Relaxed point defects in Ag2Ga3MgNaZnS8 (P2)

Each is one defect in a periodic cell, named by the atoms that it adds and removes. Nearby atoms may have rearranged, and its site needn't be the most stable one. Unless it was free, the lattice is the bulk crystal's, which may come from another functional.

Na in place of one S atom (Ag8Ga12Mg4Na5S31Zn4, charge -2, atomic moments summing to 0.6 μB), loosely relaxed in r2SCAN:
64
Lattice="0.0233 0 -11.538 0.0116 -10.5994 -5.769 -11.4209 0 -5.7855" pbc="T T T"
Na -10.92 -9.485 -20.526
Ga -8.108 -10.315 -20.392
S -9.352 -7.477 -19.42
S -6.819 -9.465 -18.607
Ga -8.324 -8.163 -17.536
Ag -11.21 -10.596 -17.442
Ga -5.719 -5.28 -17.301
Na -8.62 -2.625 -17.293
S -7.223 -6.597 -16.157
S -9.655 -9.153 -15.959
S -10.299 -4.123 -15.889
S -4.035 -9.118 -15.807
S -4.441 -4.117 -15.831
S -6.953 -1.336 -15.753
Ga -8.45 -10.544 -14.509
Ag -11.309 -7.769 -14.522
Mg -8.678 -5.34 -14.473
Zn -11.299 -2.5 -14.518
Ga -2.778 -10.46 -14.411
Ag -5.781 -7.845 -14.407
Zn -5.653 -2.639 -14.426
Mg -2.763 -5.174 -14.318
Ag -0.37 -6.93 -13.627
S -9.816 -1.04 -13.466
S -4.16 -1.301 -13.287
S -6.952 -4.107 -13.099
S -7.346 -9.239 -13.017
S -1.453 -3.612 -12.97
S -1.627 -9.108 -12.904
S -9.952 -6.57 -12.755
S -4.215 -6.568 -12.797
Ag -11.154 -10.265 -11.838
Ga -0.199 -5.301 -11.759
Na -8.648 -2.555 -11.659
Ga -5.788 -5.362 -11.572
Ga -11.369 -5.225 -11.605
Ga -8.982 -8.692 -11.356
Ga -2.898 -7.899 -11.412
Ag -5.356 -0.253 -11.359
Na -2.93 -2.357 -11.221
S -7.166 -6.738 -10.443
S -4.146 -9.28 -10.14
S -1.651 -6.519 -10.11
S -4.561 -4.116 -10.062
S -10.211 -4.052 -10.01
S -7.112 -1.307 -9.926
S -1.187 -0.888 -9.891
Mg -8.456 -5.446 -8.832
Ga -2.835 -10.526 -8.692
Ag -5.743 -7.886 -8.719
Zn -5.752 -2.64 -8.68
Mg -2.919 -5.195 -8.546
S -4.168 -1.307 -7.606
S -9.917 -1.205 -7.549
S -1.653 -9.099 -7.262
S -6.975 -4.11 -7.28
S -1.196 -3.915 -7.242
S -4.265 -6.574 -6.983
Ag -5.661 -0.111 -5.967
Ga -2.827 -7.902 -5.737
Na -2.847 -2.478 -5.666
S -1.415 -6.534 -4.495
S -1.301 -1.026 -4.142
Zn -0.063 -2.503 -2.88

Na in place of one Ga atom (Ag8Ga11Mg4Na5S32Zn4, charge -2), relaxed in r2SCAN:
64
Lattice="0.0233 0 -11.538 0.0116 -10.5994 -5.769 -11.4209 0 -5.7855" pbc="T T T"
Ga -8.568 -10.546 -20.235
S -7.315 -9.221 -18.778
S -9.928 -6.627 -18.551
Ga -8.533 -7.99 -17.319
Ga -11.395 -5.283 -17.325
Ga -2.875 -7.952 -17.201
S -7.105 -6.6 -16.107
S -4.163 -9.279 -15.894
S -9.746 -9.242 -15.899
S -1.611 -6.654 -15.913
S -10.172 -4.054 -15.876
S -4.447 -4.04 -15.8
S -7.135 -1.235 -15.626
Ga -2.869 -10.551 -14.451
Mg -8.514 -5.304 -14.503
Ga -8.517 -10.55 -14.411
Ag -11.359 -7.906 -14.405
Ag -5.688 -7.93 -14.426
Ag -0.023 -7.922 -14.428
Mg -2.847 -5.305 -14.376
Zn -5.69 -2.558 -14.435
S -10.04 -1.219 -13.334
S -4.264 -1.22 -13.244
S -6.92 -4.043 -13.068
S -7.209 -9.288 -12.972
S -1.63 -9.258 -12.961
S -9.743 -6.645 -12.956
S -1.198 -4.053 -12.99
S -4.259 -6.592 -12.763
Ga -8.489 -7.954 -11.668
Ga -2.838 -7.989 -11.551
Ga -5.742 -5.257 -11.559
Na -11.4 -5.18 -11.558
Na -8.638 -2.575 -11.559
Ag -5.757 -0.086 -11.583
Na -2.83 -2.553 -11.501
Ag -11.405 -0.096 -11.534
S -7.13 -6.604 -10.324
S -1.44 -6.632 -10.318
S -4.06 -9.209 -10.086
S -9.703 -9.084 -10.099
S -4.526 -4.054 -10.092
S -7.142 -1.241 -9.853
S -1.393 -1.043 -9.949
S -9.978 -3.942 -9.785
Zn -0.126 -2.552 -8.75
Ag -5.704 -7.911 -8.653
Mg -2.893 -5.298 -8.724
Zn -5.703 -2.562 -8.661
Ga -2.816 -10.545 -8.629
Mg -8.499 -5.302 -8.613
Zn -11.272 -2.55 -8.573
S -1.411 -3.952 -7.541
S -4.273 -1.232 -7.47
S -10.025 -1.026 -7.375
S -1.69 -9.095 -7.227
S -6.87 -4.062 -7.238
S -4.258 -6.597 -7.009
Ga -5.649 -5.257 -5.767
Na -8.581 -2.558 -5.849
Na -2.763 -2.576 -5.787
Ag 0.009 -10.311 -5.749
Ag -5.645 -0.082 -5.713
S -1.377 -1.234 -3.992

Ag in place of one S atom (Ag9Ga12Mg4Na4S31Zn4, charge +1), relaxed in r2SCAN:
64
Lattice="0.0233 0 -11.538 0.0116 -10.5994 -5.769 -11.4209 0 -5.7855" pbc="T T T"
Ag -11.373 -8.005 -20.234
S -7.247 -9.233 -18.787
S -9.916 -6.611 -18.608
Ga -8.472 -7.954 -17.374
Ag -11.263 -10.532 -17.349
Ga -2.841 -7.933 -17.284
Ga -11.349 -5.339 -17.305
Ag -0.166 -10.282 -16.942
S -7.107 -6.561 -16.108
S -9.632 -9.174 -15.895
S -10.125 -4.011 -15.94
S -4.014 -9.214 -15.85
S -4.399 -4.053 -15.832
S -7.18 -1.338 -15.694
Ag -5.651 -7.877 -14.493
Mg -8.509 -5.248 -14.493
Zn -11.348 -2.611 -14.463
Zn -5.698 -2.605 -14.483
Ga -2.83 -10.589 -14.378
Ag -11.311 -8.02 -14.441
Mg -2.894 -5.414 -14.432
Ga -8.479 -0.006 -14.435
Ga -8.489 -10.572 -14.268
S -9.968 -1.226 -13.272
S -4.333 -1.217 -13.25
S -1.576 -9.231 -12.963
S -7.188 -9.146 -12.958
S -1.281 -4.181 -12.979
S -6.877 -4.08 -13.041
S -9.889 -6.589 -12.822
S -4.23 -6.626 -12.734
Ga -8.466 -7.939 -11.568
Ga -11.368 -5.315 -11.592
Ga -2.796 -7.985 -11.523
Ga -5.671 -5.258 -11.521
Na -2.908 -2.574 -11.545
Na -8.482 -2.506 -11.542
Ag -5.692 -0.016 -11.471
S -7.13 -6.562 -10.278
S -1.394 -6.626 -10.266
S -9.676 -9.196 -10.119
S -4.048 -9.232 -10.106
S -10.146 -4.091 -10.079
S -4.471 -4.083 -10
S -1.439 -1.293 -9.815
S -7.083 -1.205 -9.766
Ag -5.664 -7.921 -8.671
Ga -2.922 -10.542 -8.602
Mg -8.492 -5.292 -8.625
Mg -2.81 -5.305 -8.649
Zn -5.673 -2.573 -8.607
Ag -10.86 -0.517 -8.027
S -4.254 -1.231 -7.402
S -1.151 -4.082 -7.269
S -1.627 -9.184 -7.209
S -6.98 -3.967 -7.201
S -4.239 -6.563 -7.014
Na -8.894 -2.16 -6.072
Ga -5.705 -5.201 -5.783
Na -2.712 -2.509 -5.733
Ag -5.728 -0.071 -5.716
S -1.411 -6.603 -4.532
S -1.274 -1.13 -3.926
Zn -0.251 -2.977 -3.033

Ag in place of one S atom (Ag9Ga12Mg4Na4S31Zn4, charge +3), relaxed in r2SCAN:
64
Lattice="0.0233 0 -11.538 0.0116 -10.5994 -5.769 -11.4209 0 -5.7855" pbc="T T T"
Ag -11.371 -8.092 -20.273
S -7.279 -9.225 -18.781
S -9.977 -6.63 -18.635
Ga -8.462 -7.851 -17.44
Ga -11.389 -5.329 -17.328
Ga -2.9 -7.894 -17.23
Ag -0.323 -10.182 -16.835
S -7.11 -6.567 -16.079
S -10.17 -4.013 -15.953
S -9.639 -9.157 -15.923
S -4.369 -4.031 -15.862
S -4.083 -9.223 -15.835
S -7.15 -1.351 -15.621
Ga -7.891 -10.086 -14.849
Ag -11.351 -7.74 -14.506
Mg -8.511 -5.182 -14.512
Zn -11.399 -2.626 -14.464
Zn -5.644 -2.635 -14.456
Ag -5.842 -8.069 -14.407
Mg -2.951 -5.444 -14.426
Ga -8.493 -0.029 -14.415
Ag -10.723 -10.362 -13.704
S -9.998 -1.242 -13.287
S -4.243 -1.247 -13.262
S -1.595 -9.265 -12.974
S -1.348 -4.2 -12.979
S -6.857 -4.092 -13.041
S -7.299 -9.384 -12.825
S -4.304 -6.719 -12.775
S -9.89 -6.551 -12.835
Ga -8.541 -7.91 -11.564
Na -8.563 -2.598 -11.603
Ag -11.381 -0.036 -11.637
Ag -5.668 -0.026 -11.578
Ga -2.825 -8.018 -11.548
Ga -5.689 -5.314 -11.537
Na -2.936 -2.628 -11.51
S -7.133 -6.642 -10.288
S -1.456 -6.6 -10.311
S -9.702 -9.282 -10.184
S -3.981 -9.292 -10.077
S -10.158 -4.132 -10.057
S -4.499 -4.147 -10.007
S -7.073 -1.318 -9.871
S -1.493 -1.313 -9.811
Ag -5.63 -7.989 -8.683
Mg -8.496 -5.357 -8.645
Mg -2.833 -5.303 -8.613
Zn -5.639 -2.653 -8.59
Ga -2.888 -0.008 -8.614
Ga -2.817 -10.532 -8.535
S -4.271 -1.28 -7.4
S -1.625 -9.079 -7.169
S -1.195 -4.056 -7.224
S -6.996 -4.015 -7.22
S -4.277 -6.583 -7.01
Na -8.729 -2.287 -5.977
Ga 0.001 -5.316 -5.791
Ga -5.685 -5.199 -5.778
Na -2.617 -2.332 -5.629
Ag -5.597 -0.21 -5.598
S -1.427 -6.618 -4.495
S -0.942 -1.015 -3.686
Zn -0.317 -3.084 -3.053

Ag in place of one S atom (Ag9Ga12Mg4Na4S31Zn4, charge -1), loosely relaxed in r2SCAN:
64
Lattice="0.0233 0 -11.538 0.0116 -10.5994 -5.769 -11.4209 0 -5.7855" pbc="T T T"
Ag -9.929 -9.308 -21.639
S -7.319 -9.272 -18.647
S -9.891 -6.582 -18.557
Ga -11.387 -5.235 -17.365
Ga -8.488 -7.963 -17.278
S -7.146 -6.492 -16.067
S -10.221 -3.907 -15.964
S -9.777 -9.187 -15.885
S -3.994 -9.17 -15.869
S -4.402 -4.065 -15.869
S -7.168 -1.227 -15.455
Mg -8.475 -4.964 -14.562
Ga -8.488 -10.501 -14.462
Ag -5.677 -7.887 -14.487
Mg -2.793 -5.319 -14.479
Ga -2.832 -10.521 -14.389
Ag -11.303 -7.797 -14.431
Zn -5.595 -2.504 -14.448
Ag -0.126 -7.77 -14.244
Ga -8.868 -0.087 -14.187
S -4.187 -1.183 -13.204
S -7.319 -9.119 -13.078
S -9.913 -6.216 -13.055
S -6.725 -4.057 -13.087
S -1.213 -4.056 -13.062
S -1.574 -9.27 -12.892
S -9.932 -1.692 -12.931
S -4.158 -6.612 -12.812
Ga -8.861 -7.912 -11.757
Ga -11.386 -5.185 -11.648
Ag -11.299 -0.13 -11.557
Ag -5.912 -10.585 -11.462
Ga -2.828 -7.988 -11.518
Ga -5.63 -5.304 -11.547
Na -2.762 -2.536 -11.472
Ag -5.647 -0.009 -11.509
Na -8.341 -2.919 -11.357
S -7.174 -6.581 -10.447
S -1.417 -6.572 -10.328
S -4.107 -9.18 -10.093
S -10.238 -4.148 -9.98
S -4.427 -4.066 -10.043
S -7.098 -1.224 -9.861
S -1.313 -1.111 -9.778
Ga -2.842 -10.51 -8.678
Ag -5.918 -7.947 -8.701
Mg -8.495 -5.399 -8.718
Mg -2.867 -5.37 -8.667
Zn -11.4 -2.551 -8.668
Zn -5.662 -2.553 -8.662
Zn -0.006 -2.593 -8.587
S -9.95 -1.192 -7.504
S -4.345 -1.112 -7.448
S -1.59 -9.103 -7.304
S -6.893 -4.088 -7.318
S -1.335 -4.052 -7.279
S -4.284 -6.655 -7.046
Ga -2.819 -7.955 -5.799
Ga -5.672 -5.262 -5.804
Na -8.434 -2.471 -5.824
Na -2.864 -2.464 -5.788
S -1.374 -6.604 -4.589
S -1.404 -1.186 -4.057
Ag -0.211 -0.185 -0.232

Ag in place of one S atom (Ag9Ga12Mg4Na4S31Zn4, charge -3), loosely relaxed in r2SCAN:
64
Lattice="0.0233 0 -11.538 0.0116 -10.5994 -5.769 -11.4209 0 -5.7855" pbc="T T T"
Ga -8.482 -10.568 -20.189
Ag -11.264 -7.892 -20.196
S -7.236 -9.184 -18.828
S -9.908 -6.476 -18.618
Ga -8.572 -7.889 -17.493
Ag -11.355 -10.275 -17.197
S -7.114 -6.567 -16.196
S -4.573 -4.069 -15.958
S -3.955 -9.264 -15.894
S -9.549 -9.069 -15.882
S -7.136 -1.273 -15.652
S -9.764 -3.963 -15.376
Ag -5.629 -7.871 -14.665
Mg -3.229 -5.685 -14.714
Ag -11.379 -7.922 -14.597
Zn -5.681 -2.594 -14.45
Ga -2.778 -10.589 -14.32
Mg -8.339 -5.411 -14.288
Zn -11.172 -2.601 -14.253
Ga -8.432 -10.515 -14.239
S -1.985 -4.329 -13.38
S -4.25 -1.206 -13.293
S -9.977 -1.007 -13.105
S -1.597 -9.114 -12.995
S -7.081 -9.008 -12.946
S -6.806 -4.046 -12.934
S -9.905 -6.68 -12.774
S -4.36 -6.746 -12.703
Ga -11.386 -5.335 -11.563
Ga 0 -4.556 -11.619
Na -2.722 -2.554 -11.606
Ag -5.644 -0.011 -11.597
Ga -8.452 -7.959 -11.525
Ga -2.784 -7.907 -11.457
Ga -5.597 -5.264 -11.473
Na -8.596 -2.551 -11.477
Ag -0.169 -0.045 -11.33
S -1.444 -6.544 -10.293
S -9.723 -9.275 -10.178
S -7.173 -6.498 -10.234
S -4.025 -9.244 -10.097
S -10.339 -4.063 -10.024
S -4.389 -4.046 -10
S -7.016 -1.147 -9.883
S -1.392 -1.371 -9.647
Ag -5.654 -7.915 -8.74
Mg -2.759 -5.341 -8.667
Mg -8.647 -5.223 -8.676
Zn -5.653 -2.513 -8.705
Ag -10.422 -1.15 -7.749
S -7 -3.943 -7.35
S -4.271 -1.21 -7.387
S -1.536 -9.273 -7.252
S -1.182 -4.095 -7.223
S -4.23 -6.585 -7.055
Ga -2.808 -8.037 -5.87
Ga -5.802 -5.208 -5.921
Na -8.845 -2.482 -5.837
Na -2.771 -2.581 -5.694
Ag -5.738 -0.002 -5.712
S -1.444 -6.72 -4.604
S -1.283 -1.157 -4.101
Ga -2.799 -0.007 -2.949
Zn -0.461 -2.963 -2.644

Ag in place of one S atom (Ag9Ga12Mg4Na4S31Zn4, charge +2, atomic moments summing to 0.6 μB), relaxed in r2SCAN:
64
Lattice="0.0233 0 -11.538 0.0116 -10.5994 -5.769 -11.4209 0 -5.7855" pbc="T T T"
Ag -11.351 -8.05 -20.247
S -7.259 -9.233 -18.785
S -9.936 -6.626 -18.612
Ag -11.32 -10.574 -17.432
Ga -8.459 -7.917 -17.391
Ga -2.863 -7.918 -17.264
Ga -11.361 -5.344 -17.302
Ag -0.236 -10.23 -16.871
S -7.107 -6.566 -16.095
S -10.135 -4.008 -15.951
S -9.681 -9.177 -15.948
S -4.053 -9.226 -15.857
S -4.385 -4.043 -15.846
S -7.15 -1.331 -15.679
Ga -8.373 -10.402 -14.456
Ag -5.64 -7.865 -14.453
Mg -8.513 -5.225 -14.497
Zn -11.363 -2.625 -14.468
Zn -5.681 -2.621 -14.479
Ga -2.86 -10.596 -14.383
Ag -11.313 -8 -14.43
Mg -2.907 -5.419 -14.431
Ga -8.477 -0.022 -14.435
S -9.963 -1.248 -13.288
S -4.304 -1.242 -13.247
S -1.6 -9.23 -12.982
S -1.295 -4.186 -12.971
S -6.873 -4.08 -13.042
S -7.195 -9.161 -12.947
S -9.894 -6.579 -12.828
S -4.234 -6.634 -12.723
Ga -8.487 -7.916 -11.569
Ga -11.391 -5.319 -11.587
Na -8.51 -2.546 -11.558
Ga -2.794 -7.992 -11.514
Ga -5.676 -5.26 -11.52
Na -2.907 -2.597 -11.53
Ag -5.696 -0.013 -11.517
S -7.123 -6.587 -10.28
S -1.398 -6.63 -10.256
S -9.675 -9.235 -10.153
S -4.027 -9.257 -10.096
S -10.155 -4.105 -10.068
S -4.485 -4.087 -9.995
S -1.462 -1.303 -9.804
S -7.094 -1.229 -9.794
Ag -5.65 -7.943 -8.67
Ga -2.899 -10.547 -8.578
Mg -8.5 -5.324 -8.633
Mg -2.817 -5.297 -8.638
Zn -5.675 -2.602 -8.587
Ag -10.814 -0.316 -7.973
S -4.271 -1.244 -7.4
S -1.166 -4.071 -7.252
S -1.63 -9.168 -7.188
S -6.99 -3.993 -7.208
S -4.251 -6.571 -7.016
Na -8.802 -2.217 -6.04
Ga -5.695 -5.203 -5.779
Na -2.68 -2.445 -5.704
Ag -5.696 -0.077 -5.699
S -1.413 -6.618 -4.513
S -1.153 -1.082 -3.86
Zn -0.289 -3.017 -3.047

Ag in place of one S atom (Ag9Ga12Mg4Na4S31Zn4, charge -2, atomic moments summing to 0.5 μB), loosely relaxed in r2SCAN:
64
Lattice="0.0233 0 -11.538 0.0116 -10.5994 -5.769 -11.4209 0 -5.7855" pbc="T T T"
Ag -11.339 -7.947 -20.159
Ga -8.47 -10.556 -20.135
S -7.207 -9.25 -18.729
S -9.869 -6.602 -18.608
Ga -10.561 -4.024 -18.184
Ga -8.541 -7.946 -17.413
Ag -11.315 -10.332 -17.27
Ag -0.134 -10.415 -16.971
S -7.129 -6.557 -16.123
S -4.036 -9.213 -15.863
S -9.623 -9.12 -15.835
S -4.426 -4.109 -15.816
S -10.081 -3.925 -15.804
S -7.022 -1.23 -15.509
Ag -5.715 -7.896 -14.527
Mg -3.008 -5.641 -14.498
Mg -8.557 -5.272 -14.512
Zn -11.315 -2.559 -14.426
Zn -5.62 -2.64 -14.355
Ga -2.861 -10.538 -14.315
S -4.174 -1.304 -13.165
S -10.02 -1.099 -13.199
S -1.469 -4.489 -13.135
S -6.92 -4.087 -13.025
S -7.223 -9.121 -12.944
S -1.662 -9.128 -12.942
S -9.935 -6.635 -12.854
S -4.36 -6.712 -12.686
Ga -8.487 -7.911 -11.553
Na -2.631 -2.732 -11.568
Ag -5.758 -10.589 -11.485
Ga -5.702 -5.262 -11.503
Na -8.587 -2.529 -11.537
Ag -5.645 -0.124 -11.493
Ga -2.805 -7.898 -11.368
S -1.477 -6.497 -10.307
S -7.203 -6.494 -10.235
S -9.676 -9.217 -10.118
S -10.295 -4.094 -10.136
S -4.052 -9.276 -10.039
S -4.461 -4.045 -10.045
S -7.122 -1.206 -9.811
S -1.49 -1.272 -9.721
Ag -0.068 -7.912 -8.844
Ag -5.728 -7.938 -8.718
Mg -2.826 -5.368 -8.7
Zn -5.677 -2.545 -8.688
Mg -8.636 -5.193 -8.579
Ga -8.631 -0.023 -8.457
Ag -10.546 -1.333 -7.516
S -4.32 -1.202 -7.395
S -1.226 -4.073 -7.294
S -1.572 -9.241 -7.214
S -6.885 -4.001 -7.247
S -4.256 -6.612 -7.032
Ga 0.001 -5.328 -5.873
Na -8.464 -2.254 -5.871
Ga -2.846 -8.011 -5.816
Ga -5.699 -5.248 -5.793
Na -2.788 -2.54 -5.741
S -1.42 -6.691 -4.6
S -1.291 -1.136 -4.068
Zn -0.542 -3.037 -3.034
Ga -2.836 -0.011 -2.851

Ag in place of one Mg atom (Ag9Ga12Mg3Na4S32Zn4, charge -1), relaxed in r2SCAN:
64
Lattice="0.0233 0 -11.538 0.0116 -10.5994 -5.769 -11.4209 0 -5.7855" pbc="T T T"
Ga -8.536 -10.551 -20.211
Ag -11.384 -7.919 -20.22
S -7.321 -9.202 -18.762
S -9.978 -6.611 -18.535
Ag -5.693 -10.59 -17.297
Ga -8.561 -7.944 -17.34
Ga -11.39 -5.294 -17.318
S -7.137 -6.574 -16.095
S -9.762 -9.195 -15.881
S -4.042 -9.185 -15.872
S -10.191 -4.074 -15.815
S -4.418 -4.07 -15.78
S -7.123 -1.229 -15.634
Ga -8.546 -10.555 -14.44
Ga -2.816 -10.54 -14.431
Ag -11.389 -7.92 -14.432
Ag -5.705 -7.917 -14.437
Mg -8.54 -5.307 -14.446
Mg -2.781 -5.315 -14.421
Zn -5.677 -2.559 -14.441
S -9.983 -1.212 -13.25
S -4.288 -1.182 -13.239
S -6.891 -4.077 -13.073
S -7.325 -9.2 -13.002
S -1.592 -9.198 -12.986
S -1.181 -4.067 -13.025
S -9.943 -6.569 -12.794
S -4.203 -6.597 -12.81
Ag -11.395 -10.592 -11.554
Ga -2.832 -7.975 -11.55
Ga -5.694 -5.294 -11.563
Na -8.518 -2.581 -11.55
Na -2.839 -2.561 -11.556
Ga -8.523 -7.938 -11.547
Ag -11.398 -0.017 -11.54
S -7.11 -6.605 -10.35
S -1.455 -6.602 -10.292
S -9.766 -9.192 -10.123
S -4.074 -9.19 -10.109
S -4.483 -4.064 -10.073
S -10.259 -3.994 -10.138
S -1.395 -1.195 -9.86
S -7.102 -1.204 -9.842
Ga -2.856 -10.54 -8.663
Ag -5.717 -7.913 -8.655
Mg -2.875 -5.313 -8.686
Ag -8.552 -5.215 -8.655
Zn 0.011 -2.558 -8.658
Zn -5.684 -2.568 -8.639
S -10.022 -1.193 -7.503
S -4.268 -1.177 -7.476
S -1.242 -4.069 -7.319
S -1.622 -9.194 -7.224
S -6.836 -3.995 -7.209
S -4.238 -6.586 -7.014
Ga -2.843 -7.959 -5.782
Ga -5.674 -5.226 -5.764
Ga -0.005 -5.222 -5.795
Na -8.597 -2.59 -5.819
Na -2.849 -2.567 -5.785
Ag -5.72 -0.015 -5.771
S -1.441 -6.589 -4.554
S -1.436 -1.194 -4.078
Zn 0 -2.573 -2.92

Ag in place of one Zn atom (Ag9Ga12Mg4Na4S32Zn3, charge -1), relaxed in r2SCAN:
64
Lattice="0.0233 0 -11.538 0.0116 -10.5994 -5.769 -11.4209 0 -5.7855" pbc="T T T"
Ga -8.524 -10.543 -20.218
S -7.295 -9.205 -18.758
S -9.923 -6.588 -18.537
Ga -8.525 -7.964 -17.323
Ga -2.833 -7.965 -17.315
Ag 0.03 -10.537 -17.243
S -7.131 -6.565 -16.092
S -9.714 -9.203 -15.886
S -4.066 -9.196 -15.875
S -10.193 -4.087 -15.814
S -4.46 -4.063 -15.808
S -7.135 -1.238 -15.642
Ag -5.654 -7.864 -14.461
Ga -8.496 -10.514 -14.373
Ga -2.848 -10.544 -14.412
Ag 0.023 -7.875 -14.414
Mg -8.538 -5.304 -14.439
Mg -2.81 -5.328 -14.427
Zn -11.401 -2.558 -14.441
Zn -5.695 -2.555 -14.432
S -10.002 -1.165 -13.264
S -4.299 -1.184 -13.259
S -7.231 -9.14 -12.987
S -1.643 -9.145 -13.009
S -6.925 -4.045 -13.04
S -9.925 -6.656 -12.863
S -1.262 -4.208 -12.948
S -4.246 -6.561 -12.779
Ag 0.022 -10.54 -11.553
Ga -8.509 -7.953 -11.565
Ga -11.358 -5.319 -11.606
Na -2.795 -2.523 -11.597
Ga -2.871 -7.954 -11.535
Ga -0.017 -5.32 -11.489
Ga -5.687 -5.228 -11.547
Na -8.589 -2.521 -11.535
Ag -5.698 -0.034 -11.529
S -7.129 -6.564 -10.321
S -1.451 -6.661 -10.237
S -10.115 -4.197 -10.154
S -9.741 -9.13 -10.083
S -4.152 -9.131 -10.108
S -4.45 -4.035 -10.061
S -7.11 -1.202 -9.832
S -1.407 -1.187 -9.829
Ga -2.9 -10.516 -8.719
Mg -8.567 -5.327 -8.68
Mg -2.839 -5.303 -8.668
Ag -11.412 -2.603 -8.66
Zn -5.688 -2.555 -8.662
Ag 0.011 -8.043 -8.645
Ag -5.736 -7.864 -8.619
S -4.273 -1.219 -7.449
S -9.948 -1.035 -7.396
S -6.919 -4.069 -7.293
S -1.182 -4.093 -7.289
S -1.673 -9.219 -7.206
S -4.243 -6.56 -7.009
Ga -5.7 -5.235 -5.779
Na -8.614 -2.58 -5.823
Na -2.798 -2.583 -5.761
Ag -5.712 -0.027 -5.758
S -1.452 -6.593 -4.566
S -1.484 -1.061 -4.153

Ag in place of one Ga atom (Ag9Ga11Mg4Na4S32Zn4, charge -2), loosely relaxed in r2SCAN:
64
Lattice="0.0233 0 -11.538 0.0116 -10.5994 -5.769 -11.4209 0 -5.7855" pbc="T T T"
Ga -8.555 -10.539 -20.234
S -7.307 -9.215 -18.77
S -9.933 -6.631 -18.554
Ga -8.532 -7.986 -17.317
Ga -11.393 -5.284 -17.324
Ga -2.851 -7.948 -17.207
S -7.118 -6.596 -16.095
S -4.142 -9.265 -15.882
S -9.748 -9.237 -15.895
S -10.165 -4.053 -15.879
S -4.452 -4.045 -15.804
S -7.124 -1.226 -15.628
Mg -8.543 -5.313 -14.472
Ga -8.521 -10.559 -14.419
Ga -2.868 -10.559 -14.442
Ag -11.347 -7.903 -14.4
Ag -5.688 -7.927 -14.422
Ag -0.033 -7.923 -14.43
Mg -2.819 -5.314 -14.409
Zn -5.688 -2.56 -14.435
S -10.032 -1.201 -13.331
S -4.276 -1.207 -13.242
S -6.913 -4.05 -13.067
S -7.237 -9.271 -12.984
S -1.631 -9.255 -12.964
S -1.198 -4.059 -12.994
S -9.807 -6.607 -12.896
S -4.245 -6.586 -12.774
Ga -8.519 -7.941 -11.664
Ga -2.838 -7.984 -11.552
Ga -5.724 -5.257 -11.559
Na -8.666 -2.612 -11.58
Ag -5.752 -0.076 -11.554
Na -2.835 -2.555 -11.525
Ag -11.406 -0.089 -11.533
S -7.129 -6.602 -10.331
S -1.434 -6.634 -10.315
S -4.067 -9.202 -10.094
S -9.71 -9.096 -10.097
S -4.505 -4.061 -10.082
S -7.156 -1.266 -9.861
S -1.404 -1.07 -9.94
S -10.019 -3.953 -9.801
Ag -5.702 -7.904 -8.652
Mg -2.873 -5.311 -8.704
Zn -5.703 -2.571 -8.661
Zn -0.098 -2.547 -8.745
Ga -2.827 -10.54 -8.632
Mg -8.516 -5.317 -8.632
Zn -11.298 -2.546 -8.578
S -1.356 -3.972 -7.526
S -4.267 -1.251 -7.461
S -10.02 -1.048 -7.382
S -6.885 -4.074 -7.251
S -1.681 -9.11 -7.231
S -4.257 -6.596 -7.001
Ga -5.664 -5.259 -5.767
Na -8.568 -2.558 -5.842
Na -2.735 -2.614 -5.782
Ag 0.008 -10.342 -5.744
Ag 0.01 -5.071 -5.749
Ag -5.654 -0.068 -5.737
S -1.577 -6.629 -4.429
S -1.388 -1.223 -3.998

Ag in place of one Ga atom (Ag9Ga11Mg4Na4S32Zn4, charge -1, atomic moments summing to 0.8 μB), relaxed in r2SCAN:
64
Lattice="0.0233 0 -11.538 0.0116 -10.5994 -5.769 -11.4209 0 -5.7855" pbc="T T T"
Ga -8.558 -10.545 -20.229
S -7.317 -9.221 -18.77
S -9.943 -6.634 -18.553
Ga -8.534 -7.984 -17.318
Ga -2.832 -7.93 -17.228
S -7.12 -6.604 -16.09
S -9.76 -9.231 -15.894
S -4.105 -9.246 -15.881
S -10.164 -4.058 -15.877
S -4.462 -4.049 -15.801
S -7.116 -1.204 -15.635
Mg -8.516 -5.289 -14.481
Ga -8.529 -10.551 -14.423
Ga -2.856 -10.552 -14.436
Ag -11.326 -7.921 -14.387
Ag -5.684 -7.938 -14.429
Ag -0.051 -7.925 -14.437
Mg -2.84 -5.311 -14.4
Zn -5.689 -2.546 -14.435
S -10.02 -1.218 -13.309
S -4.27 -1.199 -13.244
S -6.908 -4.039 -13.06
S -7.278 -9.232 -12.983
S -1.621 -9.235 -12.966
S -1.211 -4.062 -12.993
S -9.824 -6.565 -12.889
S -4.248 -6.597 -12.773
Ga -8.537 -7.918 -11.619
Ga -5.722 -5.258 -11.563
Ag -11.397 -5.021 -11.579
Na -8.629 -2.602 -11.551
Ag -5.732 -0.056 -11.555
Ga -2.843 -7.981 -11.54
Ga 0.021 -5.285 -11.54
Na -2.839 -2.543 -11.523
Ag -11.407 -0.072 -11.549
S -7.131 -6.595 -10.314
S -1.426 -6.639 -10.306
S -4.07 -9.218 -10.099
S -9.748 -9.12 -10.109
S -4.515 -4.05 -10.084
S -1.394 -1.101 -9.907
S -10.033 -4.004 -9.812
S -7.136 -1.235 -9.85
Ag -5.703 -7.928 -8.653
Mg -2.911 -5.34 -8.735
Zn -5.703 -2.566 -8.656
Zn -0.052 -2.564 -8.739
Ga -2.824 -10.543 -8.639
Mg -8.493 -5.331 -8.598
Zn -11.342 -2.572 -8.594
S -1.366 -4.001 -7.526
S -4.258 -1.246 -7.455
S -10.019 -1.095 -7.417
S -1.657 -9.128 -7.22
S -6.878 -4.063 -7.241
S -4.258 -6.602 -7.008
Ag 0.004 -10.421 -5.759
Ga -5.668 -5.266 -5.762
Na -8.561 -2.552 -5.828
Na -2.763 -2.614 -5.761
Ag -5.68 -0.049 -5.782
S -1.548 -6.581 -4.449
S -1.382 -1.219 -4.019
